Relaxed structures from a DFT study of MoO2Cl2 adsorbed on bare RuAl(110)

They can include metastable forms and reference structures, such as a clean host or a free molecule. Learned potentials proposed many of the starting structures, and made any amorphous part.

A slab (Al32Cl2MoO2Ru32), relaxed in r2SCAN+rVV10 with the first 32 atoms held:
69
Lattice="11.9071 0 0 -5.9535 8.4196 0 0 0 27" pbc="T T F"
Al 1.488 0 5
Al 4.465 0 5
Al 7.442 0 5
Al 10.419 0 5
Ru 0 2.105 5
Ru 2.977 2.105 5
Ru 5.954 2.105 5
Ru 8.93 2.105 5
Al -1.488 4.21 5
Al 1.488 4.21 5
Al 4.465 4.21 5
Al 7.442 4.21 5
Ru -2.977 6.315 5
Ru 0 6.315 5
Ru 2.977 6.315 5
Ru 5.954 6.315 5
Ru 0 0 7.105
Ru 2.977 0 7.105
Ru 5.954 0 7.105
Ru 8.93 0 7.105
Al -1.488 2.105 7.105
Al 1.488 2.105 7.105
Al 4.465 2.105 7.105
Al 7.442 2.105 7.105
Ru -2.977 4.21 7.105
Ru 0 4.21 7.105
Ru 2.977 4.21 7.105
Ru 5.954 4.21 7.105
Al -4.465 6.315 7.105
Al -1.488 6.315 7.105
Al 1.488 6.315 7.105
Al 4.465 6.315 7.105
Al 1.465 0 9.216
Al 7.364 0.002 9.161
Ru -0.001 2.114 9.188
Ru 2.972 2.087 9.195
Ru 5.95 2.106 9.189
Ru 8.945 2.121 9.211
Al -1.474 4.227 9.183
Al 1.505 4.201 9.196
Al 4.44 4.187 9.203
Al 7.439 4.217 9.174
Ru -2.973 6.321 9.178
Ru -0.003 6.313 9.201
Ru 5.959 6.3 9.204
Al -1.481 8.418 9.214
Al 4.541 8.416 9.153
Ru 2.98 6.332 9.271
Ru 8.931 0.126 11.204
Al 1.462 2.038 11.261
Al 4.43 2.071 11.271
Al 7.419 2.124 11.266
Al -1.437 2.162 11.293
Ru 5.986 4.12 11.272
Ru -2.979 4.216 11.261
Ru 0.006 4.183 11.271
Ru 2.934 4.151 11.343
Al 4.546 6.142 11.275
Al -4.445 6.295 11.255
Al -1.485 6.314 11.285
Al 1.448 6.292 11.286
Ru -2.989 8.384 11.279
Ru 5.974 0.007 11.43
Ru 5.876 8.405 11.379
O 2.475 5.845 12.794
O 4.913 7.027 12.843
Mo 3.106 7.608 13.198
Cl 0.662 8.142 13.769
Cl 9.692 0.655 14.857

A slab (Al32Cl2MoO2Ru32), relaxed in r2SCAN+rVV10 with the first 32 atoms held:
69
Lattice="11.9071 0 0 -5.9535 8.4196 0 0 0 27" pbc="T T F"
Al 1.488 0 5
Al 4.465 0 5
Al 7.442 0 5
Al 10.419 0 5
Ru 0 2.105 5
Ru 2.977 2.105 5
Ru 5.954 2.105 5
Ru 8.93 2.105 5
Al -1.488 4.21 5
Al 1.488 4.21 5
Al 4.465 4.21 5
Al 7.442 4.21 5
Ru -2.977 6.315 5
Ru 0 6.315 5
Ru 2.977 6.315 5
Ru 5.954 6.315 5
Ru 0 0 7.105
Ru 2.977 0 7.105
Ru 5.954 0 7.105
Ru 8.93 0 7.105
Al -1.488 2.105 7.105
Al 1.488 2.105 7.105
Al 4.465 2.105 7.105
Al 7.442 2.105 7.105
Ru -2.977 4.21 7.105
Ru 0 4.21 7.105
Ru 2.977 4.21 7.105
Ru 5.954 4.21 7.105
Al -4.465 6.315 7.105
Al -1.488 6.315 7.105
Al 1.488 6.315 7.105
Al 4.465 6.315 7.105
Al 1.507 0.011 9.146
Al 10.404 0.008 9.209
Ru -0.005 2.106 9.2
Ru 2.978 2.105 9.184
Ru 5.949 2.103 9.191
Ru 8.929 2.094 9.198
Al -1.488 4.215 9.188
Al 1.487 4.212 9.193
Al 4.458 4.21 9.174
Al 7.444 4.207 9.18
Ru -2.985 6.312 9.206
Ru -0.001 6.312 9.188
Ru 2.982 6.329 9.207
Ru 5.964 6.322 9.216
Al -1.48 8.414 9.205
Al 1.488 8.416 9.212
Ru 5.936 4.087 11.244
Ru -0.017 0.061 11.269
Al 4.43 2.021 11.293
Al 1.485 2.102 11.266
Al 7.462 2.1 11.258
Al 10.39 2.128 11.272
Ru -2.991 4.247 11.277
Ru -0.014 4.218 11.289
Ru 2.989 4.175 11.281
Al 4.473 6.237 11.266
Al -1.482 6.331 11.304
Al 1.493 6.275 11.262
Ru -3.035 8.368 11.256
Ru 0.019 8.408 11.291
Al 7.363 6.282 11.396
Ru 2.985 8.401 11.526
O 5.87 6.754 12.538
Mo 4.713 8.105 13.558
Cl 8.339 0.086 13.852
O -0.587 1.035 14.294
Cl 4.548 6.362 15.079

A slab (Al32Cl2MoO2Ru32), relaxed in r2SCAN+rVV10 with the first 32 atoms held:
69
Lattice="11.9071 0 0 -5.9535 8.4196 0 0 0 27" pbc="T T F"
Al 1.488 0 5
Al 4.465 0 5
Al 7.442 0 5
Al 10.419 0 5
Ru 0 2.105 5
Ru 2.977 2.105 5
Ru 5.954 2.105 5
Ru 8.93 2.105 5
Al -1.488 4.21 5
Al 1.488 4.21 5
Al 4.465 4.21 5
Al 7.442 4.21 5
Ru -2.977 6.315 5
Ru 0 6.315 5
Ru 2.977 6.315 5
Ru 5.954 6.315 5
Ru 0 0 7.105
Ru 2.977 0 7.105
Ru 5.954 0 7.105
Ru 8.93 0 7.105
Al -1.488 2.105 7.105
Al 1.488 2.105 7.105
Al 4.465 2.105 7.105
Al 7.442 2.105 7.105
Ru -2.977 4.21 7.105
Ru 0 4.21 7.105
Ru 2.977 4.21 7.105
Ru 5.954 4.21 7.105
Al -4.465 6.315 7.105
Al -1.488 6.315 7.105
Al 1.488 6.315 7.105
Al 4.465 6.315 7.105
Al 1.389 8.414 9.115
Al 1.471 0.005 9.215
Al 4.477 0 9.228
Ru -0.005 2.113 9.194
Ru 2.978 2.093 9.203
Ru 5.956 2.11 9.193
Ru 8.948 2.112 9.196
Al -1.482 4.222 9.179
Al 1.502 4.196 9.204
Al 4.452 4.186 9.197
Al 7.453 4.214 9.179
Ru -2.968 6.322 9.184
Ru -0.006 6.303 9.199
Ru 5.961 6.298 9.214
Al 4.55 8.409 9.173
Ru 2.982 6.319 9.267
Ru 8.868 0.059 11.133
Al 4.464 2.042 11.29
Al -1.474 2.116 11.291
Al 1.452 2.061 11.268
Al 7.46 2.16 11.259
Ru 2.967 4.137 11.34
Ru 5.981 4.129 11.268
Ru -2.949 4.235 11.271
Ru -0.025 4.191 11.274
Al 4.531 6.177 11.286
Al -4.437 6.296 11.259
Al 1.464 6.259 11.279
Al -1.466 6.368 11.301
Ru -3 8.403 11.287
Ru 6.067 0.007 11.425
Ru 5.894 8.406 11.409
O 5.043 6.986 12.859
Mo 3.457 8.01 13.298
Cl 2.531 5.505 13.472
Cl 0.971 8.339 13.765
O 9.903 0.92 14.226

A slab (Al32Cl2MoO2Ru32), relaxed in r2SCAN+rVV10 with the first 32 atoms held:
69
Lattice="11.9071 0 0 -5.9535 8.4196 0 0 0 27" pbc="T T F"
Al 1.488 0 5
Al 4.465 0 5
Al 7.442 0 5
Al 10.419 0 5
Ru 0 2.105 5
Ru 2.977 2.105 5
Ru 5.954 2.105 5
Ru 8.93 2.105 5
Al -1.488 4.21 5
Al 1.488 4.21 5
Al 4.465 4.21 5
Al 7.442 4.21 5
Ru -2.977 6.315 5
Ru 0 6.315 5
Ru 2.977 6.315 5
Ru 5.954 6.315 5
Ru 0 0 7.105
Ru 2.977 0 7.105
Ru 5.954 0 7.105
Ru 8.93 0 7.105
Al -1.488 2.105 7.105
Al 1.488 2.105 7.105
Al 4.465 2.105 7.105
Al 7.442 2.105 7.105
Ru -2.977 4.21 7.105
Ru 0 4.21 7.105
Ru 2.977 4.21 7.105
Ru 5.954 4.21 7.105
Al -4.465 6.315 7.105
Al -1.488 6.315 7.105
Al 1.488 6.315 7.105
Al 4.465 6.315 7.105
Al 4.537 4.207 9.13
Al 7.449 0.01 9.178
Al 10.41 0.02 9.202
Ru 0.003 2.113 9.211
Ru 2.968 2.12 9.202
Ru 5.954 2.091 9.184
Ru 8.933 2.112 9.196
Al -1.476 4.206 9.231
Al 1.444 4.216 9.169
Al 7.425 4.207 9.221
Ru -2.983 6.306 9.193
Ru -0.006 6.312 9.195
Ru 2.984 6.306 9.242
Ru 5.944 6.325 9.213
Al -4.463 8.413 9.177
Al -1.501 8.413 9.178
Ru 2.998 4.105 11.195
Al 1.438 6.415 11.219
Ru 0.036 0.043 11.283
Ru 5.949 0.046 11.261
Ru 8.867 0.114 11.306
Al 1.516 2.044 11.284
Al 4.45 2.001 11.257
Al -1.487 2.127 11.295
Al 7.393 2.192 11.277
Ru 8.923 4.211 11.286
Al -1.469 6.28 11.278
Al 7.41 6.27 11.299
Al 4.475 6.508 11.312
Ru -2.989 8.346 11.274
Ru 5.837 4.177 11.375
Ru 0.115 4.181 11.544
O 4.202 5.186 12.504
O 2.006 6.611 13.041
Mo 2.158 4.832 13.275
Cl -0.068 4.385 13.946
Cl 3.097 3.575 14.941

A slab (Al32Cl2MoO2Ru32), relaxed in rev-vdW-DF2 with the first 32 atoms held:
69
Lattice="11.9714 0 0 -5.9857 8.465 0 0 0 27.1458" pbc="T T F"
Al 1.496 0 5.027
Al 4.489 0 5.027
Al 7.482 0 5.027
Al 10.475 0 5.027
Ru 0 2.116 5.027
Ru 2.993 2.116 5.027
Ru 5.986 2.116 5.027
Ru 8.978 2.116 5.027
Al -1.496 4.233 5.027
Al 1.496 4.233 5.027
Al 4.489 4.233 5.027
Al 7.482 4.233 5.027
Ru -2.993 6.349 5.027
Ru 0 6.349 5.027
Ru 2.993 6.349 5.027
Ru 5.986 6.349 5.027
Ru 0 0 7.143
Ru 2.993 0 7.143
Ru 5.986 0 7.143
Ru 8.978 0 7.143
Al -1.496 2.116 7.143
Al 1.496 2.116 7.143
Al 4.489 2.116 7.143
Al 7.482 2.116 7.143
Ru -2.993 4.233 7.143
Ru 0 4.233 7.143
Ru 2.993 4.233 7.143
Ru 5.986 4.233 7.143
Al -4.489 6.349 7.143
Al -1.496 6.349 7.143
Al 1.496 6.349 7.143
Al 4.489 6.349 7.143
Al 1.499 0.007 9.225
Al 4.484 0.02 9.24
Al 7.486 0.02 9.241
Ru 5.982 2.112 9.227
Ru 8.986 2.121 9.242
Al 1.48 4.231 9.244
Al 4.509 4.225 9.182
Al 7.493 4.236 9.244
Ru -0.022 6.35 9.215
Ru -2.999 6.355 9.232
Al 10.464 0.02 9.25
Ru 0.002 2.134 9.269
Ru 2.984 2.138 9.256
Al -1.486 4.227 9.26
Ru 3.028 6.349 9.271
Ru 5.976 6.359 9.279
Al 1.44 6.338 11.158
Al 4.496 2.078 11.342
Al 7.462 2.236 11.332
Ru 3.006 4.181 11.329
Ru -2.941 4.255 11.328
Ru 5.932 4.268 11.262
Al -1.488 6.39 11.322
Ru -3.003 8.446 11.325
Ru 5.992 8.435 11.32
Ru 6.02 0.052 11.366
Ru 8.902 0.076 11.382
Al 1.493 2.076 11.381
Al 10.477 2.088 11.364
Al 7.494 6.326 11.407
Ru 0.055 4.223 11.603
Al 4.418 6.438 11.586
O 3.598 5.413 12.967
Cl 1.528 7.537 13.287
Mo 1.925 4.64 13.559
Cl -0.437 4.842 13.895
O 2.244 3.311 14.549

A slab (Al32Cl2MoO2Ru32), relaxed in vdW-DF2 with the first 32 atoms held:
69
Lattice="12.2309 0 0 -6.1155 8.6486 0 0 0 27.7344" pbc="T T F"
Al 1.528 0 5.136
Al 4.586 0 5.136
Al 7.644 0 5.136
Al 10.702 0 5.136
Ru 0 2.162 5.136
Ru 3.058 2.162 5.136
Ru 6.116 2.162 5.136
Ru 9.173 2.162 5.136
Al -1.529 4.324 5.136
Al 1.529 4.324 5.136
Al 4.586 4.324 5.136
Al 7.644 4.324 5.136
Ru -3.058 6.487 5.136
Ru 0 6.487 5.136
Ru 3.058 6.487 5.136
Ru 6.116 6.487 5.136
Ru 0 0 7.298
Ru 3.058 0 7.298
Ru 6.116 0 7.298
Ru 9.173 0 7.298
Al -1.528 2.162 7.298
Al 1.529 2.162 7.298
Al 4.586 2.162 7.298
Al 7.644 2.162 7.298
Ru -3.058 4.324 7.298
Ru 0 4.324 7.298
Ru 3.058 4.324 7.298
Ru 6.116 4.324 7.298
Al -4.586 6.487 7.298
Al -1.528 6.487 7.298
Al 1.529 6.487 7.298
Al 4.586 6.487 7.298
Al 4.575 0.003 9.426
Al 10.706 0.01 9.436
Ru 3.049 2.172 9.442
Ru 6.118 2.153 9.42
Ru 9.176 2.166 9.434
Al 4.603 4.305 9.382
Al 7.657 4.322 9.445
Ru -3.062 6.485 9.431
Ru -0.015 6.468 9.423
Al -4.587 8.647 9.421
Al 1.529 8.646 9.4
Ru -0.002 2.191 9.458
Al -1.519 4.323 9.464
Al 1.526 4.324 9.462
Ru 3.089 6.474 9.493
Ru 6.102 6.485 9.478
Ru 6.066 4.359 11.513
Al 1.468 6.59 11.464
Ru 6.126 0.054 11.553
Ru 9.115 0.129 11.555
Al 1.511 2.128 11.603
Al 4.579 2.141 11.577
Al -1.489 2.176 11.608
Al 7.607 2.284 11.615
Ru 3.08 4.235 11.586
Ru -3.006 4.341 11.578
Al -1.524 6.528 11.578
Ru -3.07 8.635 11.567
Ru 6.119 8.619 11.569
Al 7.656 6.465 11.658
Ru 0.092 4.376 11.905
Al 4.485 6.631 11.875
O 3.618 5.619 13.152
Mo 1.982 4.786 13.98
Cl -0.474 4.554 14.33
O 2.448 3.377 14.814
Cl 1.863 6.8 15.251

A slab (Al32Cl2MoO2Ru32), relaxed in rev-vdW-DF2 with the first 32 atoms held:
69
Lattice="11.9714 0 0 -5.9857 8.465 0 0 0 27.1458" pbc="T T F"
Al 1.496 0 5.027
Al 4.489 0 5.027
Al 7.482 0 5.027
Al 10.475 0 5.027
Ru 0 2.116 5.027
Ru 2.993 2.116 5.027
Ru 5.986 2.116 5.027
Ru 8.978 2.116 5.027
Al -1.496 4.233 5.027
Al 1.496 4.233 5.027
Al 4.489 4.233 5.027
Al 7.482 4.233 5.027
Ru -2.993 6.349 5.027
Ru 0 6.349 5.027
Ru 2.993 6.349 5.027
Ru 5.986 6.349 5.027
Ru 0 0 7.143
Ru 2.993 0 7.143
Ru 5.986 0 7.143
Ru 8.978 0 7.143
Al -1.496 2.116 7.143
Al 1.496 2.116 7.143
Al 4.489 2.116 7.143
Al 7.482 2.116 7.143
Ru -2.993 4.233 7.143
Ru 0 4.233 7.143
Ru 2.993 4.233 7.143
Ru 5.986 4.233 7.143
Al -4.489 6.349 7.143
Al -1.496 6.349 7.143
Al 1.496 6.349 7.143
Al 4.489 6.349 7.143
Al 7.484 0.004 9.211
Al 10.472 0.015 9.234
Ru 2.984 2.134 9.248
Ru 5.986 2.105 9.232
Ru 8.98 2.124 9.245
Al 1.449 4.241 9.217
Al 4.559 4.233 9.176
Ru -2.998 6.337 9.245
Al -4.484 8.459 9.214
Al -1.511 8.458 9.216
Ru 0.002 2.127 9.254
Al -1.478 4.231 9.272
Al 7.461 4.23 9.264
Ru -0.001 6.344 9.256
Ru 2.998 6.337 9.306
Ru 5.976 6.359 9.265
Ru 3.011 4.118 11.233
Ru 0.041 0.031 11.315
Ru 5.973 0.038 11.291
Ru 8.93 0.145 11.317
Al 4.467 2.008 11.347
Ru 8.971 4.224 11.322
Al 1.46 6.473 11.346
Ru -3.007 8.383 11.313
Al 1.526 2.045 11.359
Al -1.47 2.144 11.379
Al 7.416 2.202 11.377
Ru 5.866 4.192 11.412
Al -1.473 6.305 11.373
Al 7.447 6.291 11.393
Al 4.485 6.551 11.41
Ru 0.113 4.194 11.586
O 4.213 5.185 12.577
O 1.978 6.548 13.216
Mo 2.171 4.77 13.36
Cl -0.057 4.265 14.004
Cl 3.137 3.46 14.978

A slab (Al32Cl2MoO2Ru32), relaxed in vdW-DF2 with the first 32 atoms held:
69
Lattice="12.2309 0 0 -6.1155 8.6486 0 0 0 27.7344" pbc="T T F"
Al 1.528 0 5.136
Al 4.586 0 5.136
Al 7.644 0 5.136
Al 10.702 0 5.136
Ru 0 2.162 5.136
Ru 3.058 2.162 5.136
Ru 6.116 2.162 5.136
Ru 9.173 2.162 5.136
Al -1.529 4.324 5.136
Al 1.529 4.324 5.136
Al 4.586 4.324 5.136
Al 7.644 4.324 5.136
Ru -3.058 6.487 5.136
Ru 0 6.487 5.136
Ru 3.058 6.487 5.136
Ru 6.116 6.487 5.136
Ru 0 0 7.298
Ru 3.058 0 7.298
Ru 6.116 0 7.298
Ru 9.173 0 7.298
Al -1.528 2.162 7.298
Al 1.529 2.162 7.298
Al 4.586 2.162 7.298
Al 7.644 2.162 7.298
Ru -3.058 4.324 7.298
Ru 0 4.324 7.298
Ru 3.058 4.324 7.298
Ru 6.116 4.324 7.298
Al -4.586 6.487 7.298
Al -1.528 6.487 7.298
Al 1.529 6.487 7.298
Al 4.586 6.487 7.298
Al 7.644 0.005 9.407
Al 10.703 0.015 9.428
Ru -0.001 2.179 9.445
Ru 3.047 2.177 9.442
Ru 6.118 2.153 9.423
Ru 9.178 2.174 9.435
Al 1.483 4.332 9.425
Al 4.656 4.323 9.373
Ru -3.062 6.473 9.437
Al -4.583 8.638 9.411
Al -1.544 8.64 9.411
Al -1.509 4.325 9.47
Al 7.622 4.322 9.463
Ru 0.001 6.476 9.46
Ru 3.06 6.474 9.525
Ru 6.102 6.491 9.471
Ru 6.091 0.054 11.537
Ru 3.075 4.188 11.501
Ru 0.048 0.042 11.564
Ru 9.131 0.182 11.552
Al 1.557 2.08 11.579
Al 4.56 2.052 11.576
Al -1.491 2.2 11.623
Al 7.575 2.256 11.622
Ru 9.173 4.317 11.566
Al -1.504 6.438 11.612
Al 7.611 6.428 11.632
Al 1.477 6.652 11.596
Ru -3.069 8.562 11.558
Ru 6.011 4.267 11.653
Al 4.583 6.744 11.671
Ru 0.113 4.277 11.844
O 4.3 5.373 12.822
O 1.962 6.695 13.461
Mo 2.252 4.904 13.672
Cl 0.01 4.303 14.397
Cl 3.313 3.655 15.348
